Relaxed surfaces of Cu24AsS5Se6 (P1)

Miller indices refer to the conventional cell with roughly a = 6.9 Å, b = 6.8 Å, c = 14.2 Å, alpha = 84.5°, beta = 92.6°, gamma = 120.6°. A slab's termination, or an adsorbate's site, needn't be the most stable one. Unless it was free, the lattice is the bulk crystal's, which may come from another functional.

A (001) slab (1 As, 24 Cu, 5 S and 6 Se atoms), relaxed in RPBE with the first 12 atoms held:
36
Lattice="6.968 0 0 3.4007 6.1943 0 0 0 27.0203" pbc="T T F"
Cu 1.635 1.05 11.359
Cu 5.16 3.234 11.351
S 7.514 3.096 11.577
S 3.937 5.221 11.554
As 4.05 1.122 11.76
Cu 8.581 5.129 11.81
Cu 4.314 0.224 13.96
Se 9.233 5.01 15.308
Se 2.288 0.958 15.384
Se 5.773 3.026 15.839
Cu 4.592 5.14 16.162
Cu 8.383 3.023 16.385
Cu 5.219 3.166 7.444
Se 6.416 1.089 7.62
Se 2.824 3.118 7.608
Se 6.285 5.283 7.608
Cu 8.664 5.178 8.197
Cu 1.722 1.094 8.535
Cu 4.237 1.814 9.344
Cu 4.424 4.779 9.333
Cu 6.83 3.007 9.369
Cu 2.312 3.324 10.034
Cu 6.796 5.698 9.992
Cu 6.272 0.492 10.071
Cu 4.406 0.532 16.485
Cu 3.991 2.852 17.528
Cu 6.708 4.509 17.593
Cu 6.461 1.75 17.698
Cu 9.488 5.267 17.782
Cu 1.994 0.824 17.872
Cu 4.401 0.626 19.164
Cu 8.421 3.158 19.151
Cu 4.711 4.666 19.275
S 7.132 0.462 19.364
S 3.555 2.672 19.73
S 6.995 4.797 19.799

A (001) slab (1 As, 24 Cu, 5 S and 6 Se atoms), relaxed in RPBE with the first 18 atoms held:
36
Lattice="6.968 0 0 3.4007 6.1943 0 0 0 27.0203" pbc="T T F"
Cu 5.219 3.166 6.194
Se 6.416 1.089 6.37
Se 2.824 3.118 6.358
Se 6.285 5.283 6.358
Cu 8.664 5.178 6.947
Cu 1.722 1.094 7.285
Cu 4.237 1.814 8.094
Cu 6.83 3.007 8.119
Cu 4.424 4.779 8.083
Cu 6.796 5.698 8.742
Cu 6.272 0.492 8.821
Cu 2.312 3.324 8.784
Cu 1.635 1.05 10.109
Cu 5.16 3.234 10.101
S 7.514 3.096 10.327
S 3.937 5.221 10.304
As 4.05 1.122 10.51
Cu 8.581 5.129 10.56
Cu 4.316 0.205 12.706
Se 2.276 0.909 14.082
Se 9.193 5.018 14.109
Se 5.706 2.978 14.535
Cu 4.552 5.112 14.871
Cu 8.397 2.968 15.063
Cu 4.392 0.568 15.24
Cu 3.978 2.877 16.288
Cu 6.713 4.478 16.253
Cu 6.456 1.77 16.425
Cu 1.994 0.798 16.55
Cu 9.482 5.318 16.578
Cu 8.445 3.115 17.821
Cu 4.349 0.695 17.916
Cu 4.758 4.71 17.993
S 7.215 0.532 18.098
S 7.06 4.815 18.45
S 3.59 2.75 18.501

A (001) slab with H added as an adsorbate (1 As, 24 Cu, 1 H, 5 S and 6 Se atoms), relaxed in RPBE with the first 18 atoms held:
37
Lattice="6.968 0 0 3.4007 6.1943 0 0 0 27.0203" pbc="T T F"
Cu 5.219 3.166 6.194
Se 6.416 1.089 6.37
Se 2.824 3.118 6.358
Se 6.285 5.283 6.358
Cu 8.664 5.178 6.947
Cu 1.722 1.094 7.285
Cu 4.237 1.814 8.094
Cu 6.83 3.007 8.119
Cu 4.424 4.779 8.083
Cu 6.796 5.698 8.742
Cu 6.272 0.492 8.821
Cu 2.312 3.324 8.784
Cu 1.635 1.05 10.109
Cu 5.16 3.234 10.101
S 7.514 3.096 10.327
S 3.937 5.221 10.304
As 4.05 1.122 10.51
Cu 8.581 5.129 10.56
Cu 4.318 0.21 12.709
Se 2.337 0.89 14.112
Se 9.272 5.089 14.077
Se 5.786 2.992 14.734
Cu 8.456 3.008 15.063
Cu 4.506 5.202 15.132
Cu 4.527 0.743 15.222
Cu 6.667 1.558 16.443
Cu 6.642 4.469 16.442
Cu 2.277 0.844 16.545
Cu 3.956 2.994 16.484
Cu 9.21 5.152 16.54
Cu 8.566 3 17.703
Cu 4.58 5.003 17.945
Cu 4.642 0.962 17.952
S 0.808 0.972 18.332
S 7.729 4.991 18.359
S 4.543 2.978 19.008
H 3.277 2.959 19.51

A (001) slab (1 As, 24 Cu, 5 S and 6 Se atoms), relaxed in RPBE with the first 18 atoms held:
36
Lattice="6.968 0 0 3.4007 6.1943 0 0 0 27.0203" pbc="T T F"
Cu 5.219 3.166 6.194
Se 6.416 1.089 6.37
Se 2.824 3.118 6.358
Se 6.285 5.283 6.358
Cu 8.664 5.178 6.947
Cu 1.722 1.094 7.285
Cu 4.237 1.814 8.094
Cu 6.83 3.007 8.119
Cu 4.424 4.779 8.083
Cu 6.796 5.698 8.742
Cu 6.272 0.492 8.821
Cu 2.312 3.324 8.784
Cu 1.635 1.05 10.109
Cu 5.16 3.234 10.101
S 7.514 3.096 10.327
S 3.937 5.221 10.304
As 4.05 1.122 10.51
Cu 8.581 5.129 10.56
Cu 4.358 0.233 12.713
Se 2.402 1.029 14.126
Se 9.342 5.161 14.1
Se 5.841 3.094 14.588
Cu 8.507 3.112 15.064
Cu 4.588 5.318 15.058
Cu 4.58 0.801 15.207
Cu 6.698 4.514 16.349
Cu 6.7 1.742 16.379
Cu 4.215 3.09 16.401
Cu 2.306 0.966 16.566
Cu 9.259 5.246 16.586
Cu 4.714 1.058 17.992
Cu 1.796 3.101 18
Cu 4.707 5.115 17.976
S 0.694 1.051 18.258
S 7.607 5.103 18.293
S 3.987 3.088 18.65

A (001) slab with CO added as an adsorbate (1 As, 1 C, 24 Cu, 1 O, 5 S and 6 Se atoms), relaxed in RPBE with the first 18 atoms held:
38
Lattice="6.968 0 0 3.4007 6.1943 0 0 0 27.0203" pbc="T T F"
S 3.555 2.672 6.04
S 6.995 4.797 5.972
S 7.132 0.462 6.407
Cu 4.711 4.666 6.495
Cu 4.401 0.626 6.606
Cu 8.421 3.158 6.619
Cu 1.994 0.824 7.898
Cu 9.488 5.267 7.988
Cu 6.461 1.75 8.072
Cu 3.991 2.852 8.242
Cu 6.708 4.509 8.178
Cu 4.406 0.532 9.285
Cu 8.383 3.023 9.385
Cu 4.592 5.14 9.608
Se 5.773 3.026 9.932
Se 2.288 0.958 10.386
Se 9.233 5.01 10.462
Cu 4.314 0.224 11.811
As 4.085 1.16 13.996
Cu 8.599 5.154 13.97
S 7.544 3.119 14.228
S 3.959 5.243 14.225
Cu 1.667 1.074 14.426
Cu 5.188 3.254 14.449
Cu 6.284 0.624 15.62
Cu 2.368 3.297 15.719
Cu 6.849 5.882 15.79
Cu 6.823 3.273 16.516
Cu 4.451 4.818 16.469
Cu 4.408 1.981 16.626
Cu 1.76 1.163 17.186
Cu 8.734 5.218 17.464
Se 6.461 1.118 18.073
Se 6.334 5.306 18.1
Se 2.846 3.179 18.157
Cu 5.26 3.179 18.861
C 5.329 3.166 20.718
O 5.387 3.152 21.866

A (001) slab with CO added as an adsorbate (1 As, 1 C, 24 Cu, 1 O, 5 S and 6 Se atoms), relaxed in RPBE with the first 18 atoms held:
38
Lattice="6.968 0 0 3.4007 6.1943 0 0 0 27.0203" pbc="T T F"
Cu 5.219 3.166 6.194
Se 6.416 1.089 6.37
Se 2.824 3.118 6.358
Se 6.285 5.283 6.358
Cu 8.664 5.178 6.947
Cu 1.722 1.094 7.285
Cu 4.237 1.814 8.094
Cu 6.83 3.007 8.119
Cu 4.424 4.779 8.083
Cu 6.796 5.698 8.742
Cu 6.272 0.492 8.821
Cu 2.312 3.324 8.784
Cu 1.635 1.05 10.109
Cu 5.16 3.234 10.101
S 7.514 3.096 10.327
S 3.937 5.221 10.304
As 4.05 1.122 10.51
Cu 8.581 5.129 10.56
Cu 4.457 0.379 13.02
Se 9.043 4.541 13.648
Se 2.072 0.366 13.701
Se 5.524 2.508 13.701
Cu 7.911 2.452 14.121
Cu 4.36 4.524 14.532
Cu 5.976 0.189 15.342
Cu 3.733 1.938 15.336
Cu 6.831 5.323 15.369
Cu 6.188 2.886 16.037
Cu 1.434 0.798 16.068
Cu 8.979 3.806 16.06
Cu 4.35 4.556 17.258
Cu 4.374 0.46 17.383
S 6.728 0.367 17.592
S 3.224 2.503 17.581
S 6.683 4.532 17.591
Cu 7.847 2.448 18.245
C 7.797 2.47 20.121
O 7.761 2.478 21.268
